Relaxed structures: Cu2ZnI4

In Cu2ZnI4, a fraction x of the I atoms was replaced by Cl. Every composition used one cell of 7 atoms with 4 of these sites, and the atoms and the lattice relaxed.

Cu2ZnI4 (P-42m), relaxed in LDA (VASP):
{"group": "P-42m", "cell": {"a": 5.872, "c": 5.784}, "sites": [["Cu", "2e", 0, 0.5, 0], ["I", "4n", 0.2391, 0.2391, 0.7455], ["Zn", "1b", 0.5, 0.5, 0.5]]}

Cu2ZnI4 (P-42m), relaxed in r2SCAN+SOC (our DFT code):
{"group": "P-42m", "cell": {"a": 6.062, "c": 5.943}, "sites": [["Cu", "2e", 0, 0.5, 0], ["I", "4n", 0.2449, 0.2449, 0.7482], ["Zn", "1b", 0.5, 0.5, 0.5]]}

Cu2ZnI4 (P-42m), relaxed in MS-B86bl (VASP):
{"group": "P-42m", "cell": {"a": 6.113, "c": 6.001}, "sites": [["Cu", "2e", 0, 0.5, 0], ["I", "4n", 0.2484, 0.2484, 0.7536], ["Zn", "1b", 0.5, 0.5, 0.5]]}

Cu2ZnI4 (P-42m), relaxed in HSE06 (VASP):
{"group": "P-42m", "cell": {"a": 6.083, "c": 5.932}, "sites": [["Cu", "2e", 0, 0.5, 0], ["I", "4n", 0.2449, 0.2449, 0.7457], ["Zn", "1b", 0.5, 0.5, 0.5]]}

Cu2ZnI3Cl (Cm), relaxed in PBEsol (our DFT code):
{"group": "Cm", "cell": {"a": 8.385, "b": 8.132, "c": 5.706, "beta": 92.47}, "sites": [["Cl", "2a", 0.2321, 0.5, 0.7662], ["Cu", "4b", 0.249, 0.261, 0.9919], ["I", "2a", 0.2466, 0, 0.7383], ["I", "4b", 0.0073, 0.2361, 0.2508], ["Zn", "2a", 0.0085, 0.5, 0.5101]]}

Cu2ZnI3Cl (Cm), relaxed in HSE06 (VASP):
{"group": "Cm", "cell": {"a": 8.634, "b": 8.364, "c": 5.811, "beta": 92.32}, "sites": [["Cl", "2a", 0.2261, 0.5, 0.7633], ["Cu", "4b", 0.2493, 0.259, 0.9933], ["I", "2a", 0.252, 0, 0.7375], ["I", "4b", 0.0071, 0.2412, 0.2512], ["Zn", "2a", 0.0091, 0.5, 0.5101]]}

Cu2ZnI3Cl (Cm), relaxed in LDA (SIESTA):
{"group": "Cm", "cell": {"a": 8.31, "b": 8.115, "c": 5.65, "beta": 92.11}, "sites": [["Cl", "2a", 0.2415, 0.5, 0.7555], ["Cu", "4b", 0.2479, 0.2675, 0.9887], ["I", "2a", 0.2423, 0, 0.7408], ["I", "4b", 0.006, 0.2321, 0.2569], ["Zn", "2a", 0.0084, 0.5, 0.5124]]}

Cu2ZnI2Cl2 (Cmm2), relaxed in PBEsol (our DFT code):
{"group": "Cmm2", "cell": {"a": 7.982, "b": 8.379, "c": 5.311}, "sites": [["Cl", "4e", 0, 0.2702, 0.7549], ["Cu", "4c", 0.25, 0.25, 0.9811], ["I", "4d", 0.2282, 0, 0.2554], ["Zn", "2b", 0, 0.5, 0.5171]]}

Cu2ZnI2Cl2 (Cmm2), relaxed in LDA (VASP):
{"group": "Cmm2", "cell": {"a": 7.899, "b": 8.264, "c": 5.188}, "sites": [["Cl", "4e", 0, 0.2673, 0.7533], ["Cu", "4c", 0.25, 0.25, 0.9792], ["I", "4d", 0.226, 0, 0.2588], ["Zn", "2b", 0, 0.5, 0.5174]]}

Cu2ZnI2Cl2 (Cmm2), relaxed in r2SCAN+SOC (our DFT code):
{"group": "Cmm2", "cell": {"a": 8.126, "b": 8.502, "c": 5.355}, "sites": [["Cl", "4e", 0, 0.2727, 0.7544], ["Cu", "4c", 0.25, 0.25, 0.9811], ["I", "4d", 0.2312, 0, 0.2557], ["Zn", "2b", 0, 0.5, 0.5176]]}

Cu2ZnI2Cl2 (Cmm2), relaxed in MS-B86bl (VASP):
{"group": "Cmm2", "cell": {"a": 8.136, "b": 8.584, "c": 5.548}, "sites": [["Cl", "4e", 0, 0.274, 0.7515], ["Cu", "4c", 0.25, 0.25, 0.9937], ["I", "4d", 0.2368, 0, 0.2441], ["Zn", "2b", 0, 0.5, 0.5213]]}

Cu2ZnI2Cl2 (Cmm2), relaxed in HSE06 (VASP):
{"group": "Cmm2", "cell": {"a": 8.179, "b": 8.603, "c": 5.469}, "sites": [["Cl", "4e", 0, 0.2762, 0.7529], ["Cu", "4c", 0.25, 0.25, 0.9843], ["I", "4d", 0.2331, 0, 0.2545], ["Zn", "2b", 0, 0.5, 0.5167]]}

Cu2ZnICl3 (Cm), relaxed in r2SCAN (our DFT code):
{"group": "Cm", "cell": {"a": 7.741, "b": 8.073, "c": 5.402, "beta": 92.93}, "sites": [["Cl", "2a", 0.2544, 0, 0.2321], ["Cl", "4b", 0.4898, 0.2317, 0.7516], ["Cu", "4b", 0.2472, 0.2435, 0.9947], ["I", "2a", 0.2779, 0.5, 0.2717], ["Zn", "2a", 0.4939, 0, 0.5036]]}

Cu2ZnICl3 (Cm), relaxed in PBEsol (our DFT code):
{"group": "Cm", "cell": {"a": 7.63, "b": 7.98, "c": 5.349, "beta": 93.36}, "sites": [["Cl", "2a", 0.2519, 0, 0.2274], ["Cl", "4b", 0.4888, 0.2334, 0.7529], ["Cu", "4b", 0.2476, 0.2443, 0.9949], ["I", "2a", 0.2811, 0.5, 0.274], ["Zn", "2a", 0.4942, 0, 0.503]]}

Cu2ZnICl3 (Cm), relaxed in HSE06 (VASP):
{"group": "Cm", "cell": {"a": 7.852, "b": 8.214, "c": 5.458, "beta": 93.1}, "sites": [["Cl", "2a", 0.2573, 0, 0.2313], ["Cl", "4b", 0.4896, 0.2285, 0.7504], ["Cu", "4b", 0.248, 0.2451, 0.9956], ["I", "2a", 0.2747, 0.5, 0.273], ["Zn", "2a", 0.493, 0, 0.5037]]}

Cu2ZnICl3 (Cm), relaxed in LDA (SIESTA):
{"group": "Cm", "cell": {"a": 7.591, "b": 7.866, "c": 5.258, "beta": 92.83}, "sites": [["Cl", "2a", 0.2433, 0, 0.2427], ["Cl", "4b", 0.4905, 0.2419, 0.7479], ["Cu", "4b", 0.2478, 0.2372, 0.9905], ["I", "2a", 0.2855, 0.5, 0.2756], ["Zn", "2a", 0.4945, 0, 0.5048]]}

Cu2ZnCl4 (P-42m), relaxed in r2SCAN (our DFT code):
{"group": "P-42m", "cell": {"a": 5.352, "c": 5.243}, "sites": [["Cl", "4n", 0.2503, 0.2503, 0.7448], ["Cu", "2e", 0, 0.5, 0], ["Zn", "1b", 0.5, 0.5, 0.5]]}

Cu2ZnCl4 (P-42m), relaxed in PBEsol (our DFT code):
{"group": "P-42m", "cell": {"a": 5.303, "c": 5.178}, "sites": [["Cl", "4n", 0.2489, 0.2489, 0.7468], ["Cu", "2e", 0, 0.5, 0], ["Zn", "1b", 0.5, 0.5, 0.5]]}

Cu2ZnCl4 (P-42m), relaxed in r2SCAN+SOC (our DFT code):
{"group": "P-42m", "cell": {"a": 5.352, "c": 5.243}, "sites": [["Cl", "4n", 0.2504, 0.2504, 0.7449], ["Cu", "2e", 0, 0.5, 0], ["Zn", "1b", 0.5, 0.5, 0.5]]}

Cu2ZnCl4 (P-42m), relaxed in MS-B86bl (VASP):
{"group": "P-42m", "cell": {"a": 5.45, "c": 5.356}, "sites": [["Cl", "4n", 0.256, 0.256, 0.7505], ["Cu", "2e", 0, 0.5, 0], ["Zn", "1b", 0.5, 0.5, 0.5]]}

Cu2ZnCl4 (P-42m), relaxed in HSE06 (VASP):
{"group": "P-42m", "cell": {"a": 5.471, "c": 5.288}, "sites": [["Cl", "4n", 0.2555, 0.2555, 0.7458], ["Cu", "2e", 0, 0.5, 0], ["Zn", "1b", 0.5, 0.5, 0.5]]}

Cu2ZnCl4 (P-42m), relaxed in LDA (SIESTA):
{"group": "P-42m", "cell": {"a": 5.211, "c": 5.083}, "sites": [["Cl", "4n", 0.238, 0.238, 0.7371], ["Cu", "2e", 0, 0.5, 0], ["Zn", "1b", 0.5, 0.5, 0.5]]}
